Relaxed structures: P63/mmc Hf(0001) on P63/mmc LaSeF(0001)

7 cells of Hf(0001) on 4 of LaSeF(0001), with [41-50] along [11-20]; the film is strained by −0.1% and −0.1% in the plane and +0.1% along its normal. The learned potential PET-MAD placed the film on the substrate, for up to three pairs of terminations. DFT then relaxed up to 6 Å on each side of the interface, with the rest of the substrate held and the rest of the film rigid, and the same atoms of each slab alone.

The interface (F20Hf35La20Se20), relaxed in r2SCAN+rVV10:
95
Lattice="-8.4107 0 0 4.2054 -7.2839 0 0 0 46.08" pbc="T T F"
Se -4.077 -7.21 7.076
Se -6.18 -3.568 7.076
F -0.27 -5.011 8.361
F -2.372 -1.369 8.361
La 2.196 -6.018 8.661
La 0.093 -2.376 8.661
F -4.106 -4.803 8.999
F -6.209 -1.161 8.999
La -2.202 -6.13 9.104
La -4.305 -2.488 9.104
Se 0.065 -7.244 10.936
Se -2.038 -3.602 10.936
Se 2.031 -3.683 10.972
Se -0.072 -0.041 10.972
F -2.103 -6.07 13.004
F 2.103 -6.07 13.004
La -4.205 -4.856 13.004
La 0 -4.856 13.004
F -4.205 -2.428 13.004
F 0 -2.428 13.004
La -6.308 -1.214 13.004
La -2.103 -1.214 13.004
Se -2.103 -3.642 15.052
Se 2.103 -3.642 15.052
Se -4.205 0 15.052
Se 0 0 15.052
La -2.103 -6.07 17.1
La 2.103 -6.07 17.1
F -4.205 -4.856 17.1
F 0 -4.856 17.1
La -4.205 -2.428 17.1
La 0 -2.428 17.1
F -6.308 -1.214 17.1
F -2.103 -1.214 17.1
Se -2.103 -3.642 19.149
Se 2.103 -3.642 19.149
Se -4.205 0 19.149
Se 0 0 19.149
F -2.103 -6.07 21.197
F 2.103 -6.07 21.197
La -4.205 -4.856 21.197
La 0 -4.856 21.197
F -4.205 -2.428 21.197
F 0 -2.428 21.197
La -6.308 -1.214 21.197
La -2.103 -1.214 21.197
Se -2.115 -3.603 23.245
Se -4.2 -0.011 23.24
Se -6.291 -3.585 23.258
Se 0.003 -0.034 23.279
La -2.104 -6.068 25.151
La 2.117 -6.011 25.225
F 0.045 -4.749 25.219
F -4.255 -4.848 25.306
La -4.191 -2.392 25.293
La -0.022 -2.413 25.445
F -2.065 -1.162 25.441
F -6.323 -1.269 25.504
Se 0.039 -6.912 27.131
Se -2.204 -3.859 27.178
Hf 1.425 -5.214 28.943
Hf 3.893 -7.273 28.996
Hf -1.703 -6.17 28.997
Hf -4.137 -4.188 29
Hf -6.383 -2.09 28.954
Hf -3.292 -1.194 29.016
Hf -0.802 -3.002 29.159
Hf 2.071 -6.962 31.387
Hf -0.341 -4.915 31.419
Hf -5.825 -3.815 31.419
Hf -2.777 -2.813 31.443
Hf -5.137 -0.694 31.384
Hf -3.362 -5.865 31.463
Hf 0.314 -1.667 31.496
Hf 3.859 -7.278 33.981
Hf -1.548 -6.238 33.981
Hf 1.456 -5.197 33.981
Hf -3.951 -4.157 33.981
Hf -0.947 -3.116 33.981
Hf -6.354 -2.076 33.981
Hf -3.35 -1.035 33.981
Hf 2.061 -6.937 36.545
Hf -3.346 -5.897 36.545
Hf -0.343 -4.856 36.545
Hf -5.749 -3.816 36.545
Hf -2.746 -2.775 36.545
Hf 0.258 -1.734 36.545
Hf -5.149 -0.694 36.545
Hf -1.542 -6.249 38.966
Hf 1.462 -5.209 38.966
Hf -3.945 -4.168 38.966
Hf -0.941 -3.128 38.966
Hf -6.348 -2.087 38.966
Hf -3.344 -1.047 38.966
Hf -0.34 -0.006 38.966

The strained slab of P63/mmc Hf(0001) alone (Hf35), relaxed in r2SCAN+rVV10:
35
Lattice="-8.4107 0 0 4.2054 -7.2839 0 0 0 23.04" pbc="T T F"
Hf 3.828 -7.193 6.583
Hf -1.579 -6.152 6.583
Hf 1.425 -5.112 6.583
Hf -3.982 -4.072 6.583
Hf -0.978 -3.031 6.583
Hf -6.385 -1.99 6.583
Hf -3.381 -0.95 6.583
Hf 2.053 -6.842 8.951
Hf -3.354 -5.802 8.951
Hf -0.35 -4.761 8.951
Hf -5.757 -3.72 8.951
Hf -2.753 -2.68 8.951
Hf 0.25 -1.639 8.951
Hf -5.156 -0.599 8.951
Hf 3.862 -7.208 11.519
Hf -1.545 -6.168 11.519
Hf 1.459 -5.127 11.519
Hf -3.948 -4.087 11.519
Hf -0.945 -3.046 11.519
Hf -6.351 -2.006 11.519
Hf -3.348 -0.965 11.519
Hf 2.063 -6.867 14.083
Hf -3.344 -5.827 14.083
Hf -0.34 -4.786 14.083
Hf -5.747 -3.745 14.083
Hf -2.743 -2.705 14.083
Hf 0.261 -1.664 14.083
Hf -5.146 -0.624 14.083
Hf 3.868 -7.22 16.505
Hf -1.539 -6.179 16.505
Hf 1.464 -5.139 16.505
Hf -3.943 -4.098 16.505
Hf -0.939 -3.058 16.505
Hf -6.346 -2.017 16.505
Hf -3.342 -0.977 16.505

The interface (F20Hf35La20Se20), relaxed in r2SCAN+rVV10:
95
Lattice="-8.4107 0 0 4.2054 -7.2839 0 0 0 48" pbc="T T F"
F -3.636 -4.532 7.089
F -5.739 -0.89 7.089
La -2.314 -6.198 8.198
La -4.417 -2.556 8.198
Se -2.137 -3.663 9.796
Se -4.24 -0.021 9.796
Se 2.102 -3.642 9.873
Se -0.001 0 9.873
F -2.073 -6.056 11.905
F 2.086 -6.084 11.869
La -4.209 -4.862 11.889
La 0.014 -4.853 11.867
F -4.175 -2.413 11.905
F -0.017 -2.442 11.869
La -6.312 -1.221 11.889
La -2.089 -1.211 11.867
Se -2.103 -3.642 13.936
Se 2.103 -3.642 13.936
Se -4.205 0 13.936
Se 0 0 13.936
La -2.103 -6.07 15.984
La 2.103 -6.07 15.984
F -4.205 -4.856 15.984
F 0 -4.856 15.984
La -4.205 -2.428 15.984
La 0 -2.428 15.984
F -6.308 -1.214 15.984
F -2.103 -1.214 15.984
Se -2.103 -3.642 18.033
Se 2.103 -3.642 18.033
Se -4.205 0 18.033
Se 0 0 18.033
F -2.103 -6.07 20.081
F 2.103 -6.07 20.081
La -4.205 -4.856 20.081
La 0 -4.856 20.081
F -4.205 -2.428 20.081
F 0 -2.428 20.081
La -6.308 -1.214 20.081
La -2.103 -1.214 20.081
Se -2.103 -3.642 22.129
Se 2.103 -3.642 22.129
Se -4.205 0 22.129
Se 0 0 22.129
La -2.084 -6.053 24.188
La 2.083 -6.082 24.166
F -4.247 -4.862 24.219
F 0.034 -4.832 24.157
La -4.18 -2.413 24.172
La -0.027 -2.438 24.167
F -6.344 -1.245 24.249
F -2.077 -1.198 24.195
Se 0.006 -7.23 26.172
Se -2.063 -3.662 26.184
Se -4.208 -7.256 26.326
Se 2.062 -3.677 26.31
La -6.169 -1.198 27.738
La -4.089 -4.718 27.828
F -3.997 -2.252 28.556
F -0.594 -5.837 29.714
Hf -3.695 -2.133 30.579
Hf 1.218 -6.17 30.889
Hf -1.282 -4.086 30.867
Hf -0.568 -0.919 30.9
Hf -1.866 -7.21 31.044
Hf -6.616 -2.945 31.049
Hf -4.221 -5.101 31.145
Hf 0.555 -4.454 33.298
Hf -1.856 -2.342 33.283
Hf -4.207 -0.281 33.303
Hf 2.929 -6.527 33.376
Hf -2.376 -5.439 33.401
Hf -4.842 -3.299 33.401
Hf -7.313 -1.265 33.42
Hf -1.856 -7.177 35.899
Hf 1.148 -6.137 35.899
Hf -4.259 -5.096 35.899
Hf -1.255 -4.056 35.899
Hf -6.662 -3.015 35.899
Hf -3.658 -1.975 35.899
Hf -0.654 -0.934 35.899
Hf 2.947 -6.49 38.463
Hf -2.459 -5.449 38.463
Hf 0.544 -4.409 38.463
Hf -4.862 -3.368 38.463
Hf -1.859 -2.328 38.463
Hf -7.266 -1.287 38.463
Hf -4.262 -0.246 38.463
Hf -1.863 -7.188 40.884
Hf 1.141 -6.148 40.884
Hf -4.266 -5.107 40.884
Hf -1.262 -4.067 40.884
Hf 1.742 -3.026 40.884
Hf -3.665 -1.985 40.884
Hf -0.661 -0.945 40.884
